Relaxed structures: Fm-3m ZrO2(110) on Fm-3m Cs2SnCl6(110)

4 cells of ZrO2(110) on 1 of Cs2SnCl6(110), with [1-10] along [1-10]; the film is strained by +1.2% and +1.2% in the plane and −0.8% along its normal. The learned potential PET-MAD placed the film on the substrate, for up to three pairs of terminations. DFT then relaxed up to 6 Å on each side of the interface, with the rest of the substrate held and the rest of the film rigid, and the same atoms of each slab alone.

The interface (30 Cl, 10 Cs, 88 O, 5 Sn and 44 Zr atoms), relaxed in r2SCAN+rVV10:
177
Lattice="7.2744 0 0 0 10.2876 0 0 0 51.2" pbc="T T F"
Cl 5.512 0.003 6.591
Cl 1.758 10.284 6.592
Cl 0.001 2.454 8.318
Cs 3.639 7.818 8.345
Cl 7.268 7.829 8.312
Sn 7.272 10.285 8.253
Cs 3.639 2.467 8.354
Cl 1.714 10.283 10.043
Cl 5.558 10.285 10.042
Cl 1.918 5.147 10.2
Cl 5.355 5.141 10.198
Cs 0.002 2.559 11.942
Cs 0.002 7.729 11.942
Cl 3.631 2.695 11.953
Sn 3.638 5.145 11.958
Cl 3.639 7.597 11.954
Cl 1.904 5.144 13.689
Cl 5.371 5.144 13.689
Cl 1.734 0 13.859
Cl 5.541 0 13.859
Sn 0 0 15.593
Cl 0 2.452 15.593
Cs 3.637 2.572 15.593
Cs 3.637 7.716 15.593
Cl 0 7.836 15.593
Cl 1.734 0 17.326
Cl 5.541 0 17.326
Cl 1.904 5.144 17.496
Cl 5.371 5.144 17.496
Cs 0 2.61 19.186
Cl 3.637 7.589 19.249
Cs 0 7.682 19.195
Cl 3.637 2.72 19.27
Sn 3.637 5.163 19.253
Cl 1.751 0.003 20.943
Cl 5.52 0.003 20.942
Cl 1.912 5.157 21.014
Cl 5.362 5.157 21.014
Sn 7.272 10.271 22.607
Cl 7.272 2.419 22.761
Cl 7.272 7.848 22.767
Cs 3.634 2.661 23.058
Cs 3.636 7.427 23.642
Cl 1.875 10.285 24.242
Cl 5.392 10.285 24.241
O 3.63 3.825 26.565
O 7.267 3.823 26.63
O 3.63 6.28 26.584
O 3.63 8.958 26.624
O 3.631 1.132 26.686
O 7.267 1.132 26.722
O 7.266 6.267 26.666
O 7.268 8.967 26.677
Zr 1.796 4.943 26.937
Zr 5.464 4.943 26.938
Zr 1.794 10.108 26.923
Zr 5.466 10.108 26.923
Zr 3.63 2.411 28.234
Zr 3.63 7.574 28.21
Zr 7.267 7.581 28.245
Zr 7.267 2.42 28.264
O 1.817 1.084 28.493
O 5.443 1.085 28.493
O 1.825 3.612 28.465
O 5.435 3.612 28.465
O 1.832 6.213 28.468
O 5.427 6.213 28.469
O 1.824 8.744 28.48
O 5.437 8.744 28.48
O 3.63 1.682 30.249
O 3.63 6.827 30.245
O 7.267 6.805 30.247
O 7.267 1.662 30.257
O 7.267 4.262 30.343
Zr 1.813 0.116 30.392
Zr 5.447 0.116 30.392
O 3.63 4.28 30.37
Zr 1.814 5.268 30.397
Zr 5.446 5.268 30.397
O 3.63 9.424 30.378
O 7.267 9.402 30.353
O 1.811 1.376 32.086
O 5.448 1.376 32.086
Zr 3.63 2.656 32.085
Zr 7.267 2.656 32.085
O 1.812 3.936 32.085
O 5.449 3.936 32.085
O 1.811 6.52 32.086
O 5.448 6.52 32.086
Zr 3.63 7.8 32.085
Zr 7.267 7.8 32.085
O 1.812 9.08 32.085
O 5.449 9.08 32.085
Zr 1.811 0.085 33.867
Zr 5.449 0.085 33.867
O 3.63 1.364 33.866
O 7.267 1.364 33.866
O 3.63 3.948 33.867
O 7.267 3.948 33.867
Zr 1.811 5.228 33.867
Zr 5.449 5.228 33.867
O 3.63 6.508 33.866
O 7.267 6.508 33.866
O 3.63 9.092 33.867
O 7.267 9.092 33.867
O 1.811 1.376 35.648
O 5.448 1.376 35.648
Zr 3.63 2.656 35.648
Zr 7.267 2.656 35.648
O 1.812 3.936 35.648
O 5.449 3.936 35.648
O 1.811 6.52 35.648
O 5.448 6.52 35.648
Zr 3.63 7.8 35.648
Zr 7.267 7.8 35.648
O 1.812 9.08 35.648
O 5.449 9.08 35.648
Zr 1.811 0.085 37.429
Zr 5.449 0.085 37.429
O 3.63 1.364 37.429
O 7.267 1.364 37.429
O 3.63 3.948 37.43
O 7.267 3.948 37.43
Zr 1.811 5.228 37.429
Zr 5.449 5.228 37.429
O 3.63 6.508 37.429
O 7.267 6.508 37.429
O 3.63 9.092 37.43
O 7.267 9.092 37.43
O 1.811 1.376 39.211
O 5.448 1.376 39.211
Zr 3.63 2.656 39.211
Zr 7.267 2.656 39.211
O 1.812 3.936 39.21
O 5.449 3.936 39.21
O 1.811 6.52 39.211
O 5.448 6.52 39.211
Zr 3.63 7.8 39.211
Zr 7.267 7.8 39.211
O 1.812 9.08 39.21
O 5.449 9.08 39.21
Zr 1.812 0.084 40.904
Zr 5.449 0.084 40.904
Zr 1.812 5.228 40.904
Zr 5.449 5.228 40.904
O 3.632 1.36 40.981
O 7.269 1.36 40.981
O 3.632 3.954 40.981
O 7.269 3.954 40.981
O 3.632 6.504 40.981
O 7.269 6.504 40.981
O 3.632 9.098 40.981
O 7.269 9.098 40.981
O 1.813 1.382 42.758
O 5.45 1.382 42.758
O 1.813 3.922 42.758
O 5.45 3.922 42.758
O 1.813 6.526 42.758
O 5.45 6.526 42.758
O 1.813 9.066 42.758
O 5.45 9.066 42.758
Zr 3.632 2.656 42.945
Zr 7.269 2.656 42.945
Zr 3.632 7.8 42.945
Zr 7.269 7.8 42.945
Zr 1.812 0.084 44.306
Zr 5.449 0.084 44.306
Zr 1.812 5.228 44.306
Zr 5.449 5.228 44.306
O 3.63 1.316 44.569
O 7.268 1.316 44.569
O 3.63 4.008 44.569
O 7.267 4.008 44.569
O 3.63 6.46 44.569
O 7.268 6.46 44.569
O 3.63 9.152 44.569
O 7.267 9.152 44.569

The strained slab of Fm-3m ZrO2(110) alone (88 O and 44 Zr atoms), relaxed in r2SCAN+rVV10:
132
Lattice="7.2744 0 0 0 10.2876 0 0 0 32" pbc="T T F"
O 3.629 3.75 7.027
O 7.267 3.751 7.028
O 3.629 8.894 7.027
O 7.267 8.895 7.028
O 3.629 1.045 7.075
O 7.266 1.044 7.076
O 3.629 6.189 7.075
O 7.266 6.188 7.076
Zr 1.811 4.88 7.345
Zr 5.448 4.88 7.345
Zr 1.811 10.024 7.345
Zr 5.448 10.024 7.345
Zr 3.629 2.359 8.621
Zr 7.267 2.359 8.621
Zr 3.629 7.503 8.621
Zr 7.267 7.503 8.621
O 1.81 1.016 8.885
O 5.448 1.016 8.886
O 1.811 3.545 8.874
O 5.448 3.545 8.873
O 1.81 6.16 8.886
O 5.448 6.16 8.886
O 1.811 8.689 8.873
O 5.448 8.689 8.873
O 3.629 1.68 10.663
O 7.266 1.68 10.664
O 3.629 6.824 10.663
O 7.266 6.823 10.664
Zr 1.813 0.124 10.823
Zr 5.45 0.124 10.823
O 3.63 4.279 10.794
O 7.268 4.28 10.794
Zr 1.813 5.267 10.823
Zr 5.45 5.267 10.823
O 3.63 9.423 10.794
O 7.268 9.424 10.794
O 1.811 1.383 12.507
O 5.448 1.383 12.507
Zr 3.63 2.663 12.506
Zr 7.267 2.663 12.506
O 1.811 3.943 12.506
O 5.449 3.943 12.506
O 1.811 6.527 12.507
O 5.448 6.527 12.507
Zr 3.63 7.807 12.506
Zr 7.267 7.807 12.506
O 1.811 9.087 12.506
O 5.449 9.087 12.506
Zr 1.811 0.091 14.288
Zr 5.448 0.091 14.288
O 3.63 1.371 14.287
O 7.267 1.371 14.287
O 3.63 3.955 14.288
O 7.267 3.955 14.288
Zr 1.811 5.235 14.288
Zr 5.448 5.235 14.288
O 3.63 6.515 14.287
O 7.267 6.515 14.287
O 3.63 9.099 14.288
O 7.267 9.099 14.288
O 1.811 1.383 16.069
O 5.448 1.383 16.069
Zr 3.63 2.663 16.069
Zr 7.267 2.663 16.069
O 1.811 3.943 16.069
O 5.449 3.943 16.069
O 1.811 6.527 16.069
O 5.448 6.527 16.069
Zr 3.63 7.807 16.069
Zr 7.267 7.807 16.069
O 1.811 9.087 16.069
O 5.449 9.087 16.069
O 3.63 1.371 17.85
O 7.267 1.371 17.85
O 3.63 6.515 17.85
O 7.267 6.515 17.85
Zr 1.811 0.091 17.85
Zr 5.448 0.091 17.85
O 3.63 3.955 17.851
O 7.267 3.955 17.851
Zr 1.811 5.235 17.85
Zr 5.448 5.235 17.85
O 3.63 9.099 17.851
O 7.267 9.099 17.851
O 1.811 1.383 19.632
O 5.448 1.383 19.632
Zr 3.63 2.663 19.632
Zr 7.267 2.663 19.632
O 1.811 3.943 19.631
O 5.449 3.943 19.631
O 1.811 6.527 19.632
O 5.448 6.527 19.632
Zr 3.63 7.807 19.632
Zr 7.267 7.807 19.632
O 1.811 9.087 19.631
O 5.449 9.087 19.631
Zr 1.811 0.091 21.325
Zr 5.449 0.091 21.325
Zr 1.811 5.235 21.325
Zr 5.449 5.235 21.325
O 3.631 1.367 21.402
O 7.269 1.367 21.402
O 3.631 3.961 21.402
O 7.269 3.961 21.402
O 3.631 6.511 21.402
O 7.269 6.511 21.402
O 3.631 9.105 21.402
O 7.269 9.105 21.402
O 1.812 1.388 23.179
O 5.45 1.388 23.179
O 1.813 3.929 23.18
O 5.45 3.929 23.18
O 1.812 6.532 23.179
O 5.45 6.532 23.179
O 1.813 9.073 23.18
O 5.45 9.073 23.18
Zr 3.632 2.663 23.367
Zr 7.269 2.663 23.367
Zr 3.632 7.807 23.367
Zr 7.269 7.807 23.367
Zr 1.812 0.091 24.727
Zr 5.449 0.091 24.727
Zr 1.812 5.235 24.727
Zr 5.449 5.235 24.727
O 3.63 1.323 24.991
O 7.267 1.323 24.991
O 3.63 4.014 24.99
O 7.267 4.014 24.99
O 3.63 6.467 24.991
O 7.267 6.467 24.991
O 3.63 9.158 24.99
O 7.267 9.158 24.99
